Relaxed structures: Fm-3m LiF(100) on Pm-3m KMgH3(100)

4 cells of LiF(100) on 2 of KMgH3(100), with [01-1] along [011]; the film is strained by +0.2% and +0.2% in the plane and +0.1% along its normal. The learned potential PET-MAD placed the film on the substrate, for up to three pairs of terminations. DFT then relaxed up to 6 Å on each side of the interface, with the rest of the substrate held and the rest of the film rigid, and the same atoms of each slab alone.

The interface (36 F, 30 H, 10 K, 36 Li and 10 Mg atoms), relaxed in r2SCAN+rVV10:
122
Lattice="3.9735 3.9735 0 -3.9735 3.9735 0 0 0 51.2" pbc="T T F"
H 1.977 1.982 6.519
K -0.002 7.941 6.58
Mg -1.986 5.955 8.394
H -0.066 1.938 8.546
H -2.037 3.908 8.55
H 2.034 4.033 8.547
H 0.061 6.008 8.547
Mg 1.986 5.956 8.758
H 1.984 1.985 10.499
K -0.003 3.971 10.495
K 0 7.946 10.534
H 1.984 5.961 10.616
Mg -1.987 1.987 12.528
H 0 1.987 12.528
Mg 1.987 1.987 12.528
H -1.987 3.974 12.528
H 1.987 3.973 12.528
H 0 5.96 12.528
K 0 0 14.515
H -1.987 1.987 14.515
H 1.987 1.987 14.515
K 0 3.974 14.515
Mg -1.987 1.987 16.501
H 0 1.987 16.501
Mg 1.987 1.987 16.501
H -1.987 3.974 16.501
H 1.987 3.973 16.501
H 0 5.96 16.501
K 0 0 18.488
H -1.987 1.987 18.488
H 1.987 1.987 18.488
K 0 3.974 18.488
Mg -1.987 1.987 20.475
H 0 1.987 20.475
Mg 1.987 1.987 20.475
H -1.987 3.974 20.475
H 1.987 3.973 20.475
H 0 5.96 20.475
H -1.984 5.962 22.391
H -1.986 1.987 22.511
K -3.971 3.974 22.513
K 0.002 3.975 22.464
Mg -1.983 5.962 24.25
H 0.062 2.035 24.468
H 1.944 3.918 24.472
H -1.936 4.033 24.47
H -0.054 5.917 24.475
Mg -1.981 1.988 24.588
K 0.004 3.974 26.401
H -1.968 1.991 26.462
Li -1.932 1.995 28.419
F 0.092 2.039 28.718
Li -3.908 3.988 28.735
F -1.884 4.016 28.72
F 2.018 3.962 28.731
F 0.038 5.939 28.733
Li -1.92 5.976 28.857
Li 0.072 3.988 29.026
F -3.906 3.99 30.731
F -1.919 2.003 30.769
Li 0.039 1.982 30.754
Li -1.941 3.961 30.753
F 0.066 3.989 30.824
Li 2.076 4.019 30.756
F -1.922 5.975 30.768
Li 0.093 5.997 30.754
Li -1.92 5.976 32.747
Li -1.921 2.003 32.755
F 0.067 1.996 32.756
Li -3.906 3.99 32.767
F -1.926 3.989 32.756
Li 0.067 3.989 32.767
F 2.061 3.991 32.755
F 0.068 5.984 32.755
F -1.919 2.004 34.745
Li 0.068 2.004 34.745
F -3.905 3.991 34.745
Li -1.919 3.991 34.745
F 0.068 3.99 34.745
Li 2.055 3.99 34.745
F -1.919 5.977 34.745
Li 0.068 5.977 34.745
Li -1.919 2.004 36.731
F 0.068 2.004 36.731
Li -3.905 3.991 36.731
F -1.919 3.991 36.731
Li 0.068 3.99 36.731
F 2.055 3.99 36.731
Li -1.919 5.977 36.731
F 0.068 5.977 36.731
F -1.919 2.004 38.716
Li 0.068 2.004 38.716
F -3.905 3.991 38.716
Li -1.919 3.991 38.716
F 0.068 3.99 38.716
Li 2.055 3.99 38.716
F -1.919 5.977 38.716
Li 0.068 5.977 38.716
Li -1.919 2.004 40.701
F 0.068 2.004 40.701
Li -3.905 3.991 40.701
F -1.919 3.991 40.701
Li 0.068 3.99 40.701
F 2.055 3.99 40.701
Li -1.919 5.977 40.701
F 0.068 5.977 40.701
F -1.917 2.004 42.688
Li 0.073 2.005 42.699
F -3.904 3.99 42.688
Li -1.914 3.992 42.699
F 0.07 3.99 42.688
Li 2.06 3.991 42.699
F -1.917 5.977 42.688
Li 0.073 5.978 42.699
Li -1.916 2.002 44.631
Li -3.903 3.989 44.631
Li 0.071 3.989 44.631
Li -1.916 5.975 44.631
F 0.071 2.004 44.712
F -1.916 3.991 44.712
F 2.058 3.991 44.712
F 0.071 5.978 44.712

The strained slab of Fm-3m LiF(100) alone (36 F and 36 Li atoms), relaxed in r2SCAN+rVV10:
72
Lattice="3.9735 3.9735 0 -3.9735 3.9735 0 0 0 30.24" pbc="T T F"
Li -1.912 2.004 7.211
F 0.074 2.006 7.152
Li -3.9 3.991 7.211
F -1.913 3.992 7.152
Li 0.076 3.99 7.213
F 2.061 3.992 7.151
Li -1.912 5.977 7.21
F 0.074 5.979 7.152
Li 0.074 2.005 9.149
Li -1.914 3.992 9.149
Li 0.073 5.979 9.149
F -1.913 2.006 9.161
F -3.9 3.993 9.161
F 0.074 3.993 9.161
Li 2.061 3.992 9.15
F -1.913 5.979 9.162
Li -1.914 2.006 11.148
F 0.073 2.006 11.147
Li -3.9 3.992 11.149
F -1.914 3.993 11.147
Li 0.072 3.992 11.148
F 2.06 3.993 11.147
Li -1.914 5.979 11.146
F 0.073 5.98 11.147
F -1.914 2.007 13.136
Li 0.072 2.007 13.136
F -3.901 3.994 13.136
Li -1.914 3.994 13.136
F 0.072 3.994 13.136
Li 2.059 3.994 13.136
F -1.914 5.981 13.136
Li 0.072 5.981 13.136
Li -1.914 2.007 15.121
F 0.072 2.007 15.121
Li -3.901 3.994 15.121
F -1.914 3.994 15.121
Li 0.072 3.994 15.121
F 2.059 3.994 15.121
Li -1.914 5.981 15.121
F 0.072 5.981 15.121
F -1.914 2.007 17.107
Li 0.072 2.007 17.107
F -3.901 3.994 17.107
Li -1.914 3.994 17.107
F 0.072 3.994 17.107
Li 2.059 3.994 17.107
F -1.914 5.981 17.107
Li 0.072 5.981 17.107
Li -1.914 2.007 19.092
F 0.072 2.007 19.092
Li -3.901 3.994 19.092
F -1.914 3.994 19.092
Li 0.072 3.994 19.092
F 2.059 3.994 19.092
Li -1.914 5.981 19.092
F 0.072 5.981 19.092
F -1.913 2.007 21.079
Li 0.077 2.008 21.089
F -3.9 3.994 21.079
Li -1.909 3.995 21.089
F 0.074 3.994 21.079
Li 2.064 3.995 21.089
F -1.913 5.981 21.079
Li 0.078 5.982 21.089
Li -1.912 2.005 23.021
Li -3.898 3.992 23.021
Li 0.075 3.992 23.021
Li -1.912 5.979 23.021
F 0.075 2.008 23.103
F -1.911 3.994 23.103
F 2.062 3.994 23.103
F 0.075 5.981 23.103
